Relaxed point defects in AcInO3 (Pnma)

Each is one defect in a periodic cell, named by the atoms that it adds and removes. Nearby atoms may have rearranged, and its site needn't be the most stable one. Unless it was free, the lattice is the bulk crystal's, which may come from another functional.

One O vacancy (Ac16In16O47), relaxed in HSE06:
79
Lattice="0 0 -11.701 6.0003 8.3385 5.8505 6.0003 -8.3385 -5.8505" pbc="T T T"
Ac 6.264 -6.328 -14.739
In 8.868 -4.133 -14.523
O 4.273 -3.685 -12.955
O 5.813 -6.273 -12.3
In 6.127 -4.153 -11.84
Ac 2.705 -2.097 -11.787
Ac 8.791 -2 -11.67
O 6.28 -2.06 -11.163
O 7.801 -4.603 -10.479
O 1.773 0.427 -10.521
O 7.801 0.428 -10.521
O 4.815 -4.561 -10.038
O 4.784 0.437 -9.957
O 10.76 0.387 -9.983
O 3.226 -2.082 -9.359
O 9.203 -2.089 -9.278
Ac 6.283 -6.215 -8.873
In 3.019 -4.16 -8.8
In 3.008 -0.012 -8.776
Ac 6.282 2.104 -8.841
Ac 5.728 -2.101 -8.742
In 8.993 0.016 -8.748
O 2.768 2.063 -8.216
O 8.795 2.092 -8.19
O 7.221 -3.734 -7.576
O 1.223 -0.457 -7.595
O 7.207 -0.434 -7.599
O 7.225 4.598 -7.588
O 4.228 -3.741 -7.058
O 4.218 -0.433 -7.027
O 10.225 -0.437 -7.03
O 4.21 4.624 -6.99
O 5.783 -6.261 -6.434
O 5.765 2.094 -6.416
Ac 2.71 -2.089 -5.94
Ac 8.69 -2.078 -5.919
In 5.996 0.011 -5.86
In 5.99 -4.17 -5.849
In 0.006 -0.007 -5.847
Ac 3.28 2.098 -5.794
Ac 9.334 2.106 -5.769
In 6.001 4.171 -5.838
O 6.188 -2.079 -5.276
O 6.192 6.258 -5.273
O 7.782 0.449 -4.69
O 1.783 0.456 -4.666
O 7.795 3.755 -4.682
O 7.728 -4.606 -4.634
O 4.753 -4.64 -4.135
O 4.802 0.396 -4.07
O 10.778 0.449 -4.122
O 4.794 3.744 -4.077
O 3.22 -2.073 -3.519
O 9.166 -2.07 -3.484
Ac 6.308 2.091 -2.984
In 3.003 -4.167 -2.936
Ac 5.65 -1.991 -2.882
In 2.974 0.014 -2.916
In 8.998 0.008 -2.941
In 3.01 4.146 -2.889
Ac 5.706 6.236 -2.842
O 8.814 2.099 -2.387
O 2.775 2.074 -2.307
O 7.212 -0.398 -1.761
O 1.222 -0.487 -1.748
O 7.228 4.587 -1.737
O 4.229 -0.45 -1.193
O 10.222 -0.413 -1.199
O 4.213 4.591 -1.144
O 5.791 2.094 -0.551
In 0.013 -0.002 -0.03
In 6.005 0.01 0
In 5.99 4.173 0.025
Ac 3.294 2.115 0.124
Ac 9.29 2.092 0.051
O 6.216 6.253 0.579
O 7.762 3.726 1.194
O 4.735 3.769 1.794
Ac 5.67 6.218 2.996
